Relaxed structures: V2CrRh5

The Cr and V atoms of V2CrRh5 were arranged in different patterns on the sites that they share. All patterns used one cell of 16 atoms with 6 of these sites, and the atoms and the lattice relaxed.

V2CrRh5 (Amm2), Amm2 order with 100% unlike pairs, spin-polarized, not the ground state, relaxed in r2SCAN:
{"group": "Amm2", "cell": {"a": 4.296, "b": 5.418, "c": 9.238}, "sites": [["Cr", "2a", 0, 0, 0.0103], ["Rh", "2b", 0.5, 0, 0.3346], ["Rh", "4d", 0, 0.2486, 0.7583], ["Rh", "4e", 0.5, 0.2494, 0.5812], ["V", "2a", 0, 0, 0.5011], ["V", "2b", 0.5, 0, 0.8307]]}

V2CrRh5 (Amm2), Amm2 order with 100% unlike pairs, spin-polarized, not the ground state, relaxed in PBEsol:
{"group": "Amm2", "cell": {"a": 4.265, "b": 5.338, "c": 9.198}, "sites": [["Cr", "2a", 0, 0, 0.0066], ["Rh", "2b", 0.5, 0, 0.3352], ["Rh", "4d", 0, 0.2493, 0.7576], ["Rh", "4e", 0.5, 0.249, 0.0815], ["V", "2a", 0, 0, 0.5018], ["V", "2b", 0.5, 0, 0.8337]]}

V2CrRh5 (Amm2), Amm2 order with 100% unlike pairs, spin-polarized, not the ground state, relaxed in r2SCAN+rVV10:
{"group": "Amm2", "cell": {"a": 4.285, "b": 5.397, "c": 9.21}, "sites": [["Cr", "2a", 0, 0, 0.0099], ["Rh", "2b", 0.5, 0, 0.3346], ["Rh", "4d", 0, 0.2487, 0.7581], ["Rh", "4e", 0.5, 0.2496, 0.5813], ["V", "2a", 0, 0, 0.5013], ["V", "2b", 0.5, 0, 0.831]]}

V2CrRh5 (Imm2), spin-polarized, relaxed in PBEsol:
{"group": "Imm2", "cell": {"a": 5.331, "b": 8.505, "c": 9.206}, "sites": [["Cr", "2a", 0, 0, 0.0051], ["Cr", "2a", 0, 0, 0.5004], ["Rh", "4c", 0.2487, 0, 0.757], ["Rh", "4c", 0.249, 0, 0.26], ["Rh", "4d", 0, 0.2501, 0.3365], ["Rh", "8e", 0.2496, 0.2499, 0.5812], ["V", "2b", 0, 0.5, 0.0047], ["V", "2b", 0, 0.5, 0.5021], ["V", "4d", 0, 0.2446, 0.8337]]}

V2CrRh5 (Imm2), spin-polarized, relaxed in r2SCAN+rVV10 (doubtful):
{"group": "Imm2", "cell": {"a": 5.398, "b": 8.561, "c": 9.241}, "sites": [["Cr", "2a", 0, 0, 0.0097], ["Cr", "2a", 0, 0, 0.5031], ["Rh", "4c", 0.2475, 0, 0.7578], ["Rh", "4c", 0.2496, 0, 0.2589], ["Rh", "4d", 0, 0.2523, 0.3354], ["Rh", "8e", 0.2483, 0.25, 0.5808], ["V", "2b", 0, 0.5, 0.0091], ["V", "2b", 0, 0.5, 0.5017], ["V", "4d", 0, 0.2511, 0.8301]]}

V2CrRh5 (Amm2), Amm2 order with 50% unlike pairs, relaxed in r2SCAN:
{"group": "Amm2", "cell": {"a": 4.27, "b": 5.35, "c": 9.263}, "sites": [["Cr", "2a", 0, 0, 0.4995], ["Rh", "2b", 0.5, 0, 0.3377], ["Rh", "4d", 0, 0.2499, 0.7596], ["Rh", "4e", 0.5, 0.2473, 0.5806], ["V", "2a", 0, 0, 0.0069], ["V", "2b", 0.5, 0, 0.8311]]}

V2CrRh5 (Amm2), Amm2 order with 50% unlike pairs, relaxed in PBEsol:
{"group": "Amm2", "cell": {"a": 4.251, "b": 5.324, "c": 9.208}, "sites": [["Cr", "2a", 0, 0, 0.5002], ["Rh", "2b", 0.5, 0, 0.3374], ["Rh", "4d", 0, 0.2499, 0.7591], ["Rh", "4e", 0.5, 0.2475, 0.5808], ["V", "2a", 0, 0, 0.0061], ["V", "2b", 0.5, 0, 0.8322]]}

V2CrRh5 (Amm2), Amm2 order with 50% unlike pairs, relaxed in r2SCAN+rVV10:
{"group": "Amm2", "cell": {"a": 4.26, "b": 5.334, "c": 9.232}, "sites": [["Cr", "2a", 0, 0, 0.4998], ["Rh", "2b", 0.5, 0, 0.3377], ["Rh", "4d", 0, 0.2499, 0.7594], ["Rh", "4e", 0.5, 0.2473, 0.5807], ["V", "2a", 0, 0, 0.0067], ["V", "2b", 0.5, 0, 0.8312]]}

V2CrRh5 (Cm), spin-polarized, relaxed in PBEsol:
{"group": "Cm", "cell": {"a": 12.516, "b": 5.335, "c": 8.489, "beta": 132.67}, "sites": [["Cr", "2a", 0.3342, 0.5, 0.584], ["Cr", "2a", 0.4997, 0, 0.4982], ["Rh", "2a", 0.3362, 0, 0.5862], ["Rh", "2a", 0.3365, 0, 0.0866], ["Rh", "4b", 0.0811, 0.2518, 0.8298], ["Rh", "4b", 0.0816, 0.2512, 0.3329], ["Rh", "4b", 0.2586, 0.2523, 0.7577], ["Rh", "4b", 0.2599, 0.2507, 0.2607], ["V", "2a", 0.0015, 0.5, 0.0035], ["V", "2a", 0.0035, 0, 0.5096], ["V", "2a", 0.0044, 0, 0.9979], ["V", "2a", 0.3332, 0.5, 0.0832]]}

V2CrRh5 (Cm), spin-polarized, relaxed in r2SCAN+rVV10 (doubtful):
{"group": "Cm", "cell": {"a": 12.593, "b": 5.408, "c": 8.544, "beta": 132.7}, "sites": [["Cr", "2a", 0.1717, 0, 0.4222], ["Cr", "2a", 0.4969, 0, 0.4957], ["Rh", "2a", 0.1641, 0.5, 0.4115], ["Rh", "2a", 0.1642, 0.5, 0.9166], ["Rh", "4b", 0.2399, 0.2503, 0.74], ["Rh", "4b", 0.24, 0.2473, 0.2395], ["Rh", "4b", 0.418, 0.2494, 0.1668], ["Rh", "4b", 0.4193, 0.2493, 0.6709], ["V", "2a", 0.1723, 0, 0.9204], ["V", "2a", 0.4927, 0.5, 0.4944], ["V", "2a", 0.4933, 0.5, 0.9931], ["V", "2a", 0.499, 0, 0.0004]]}
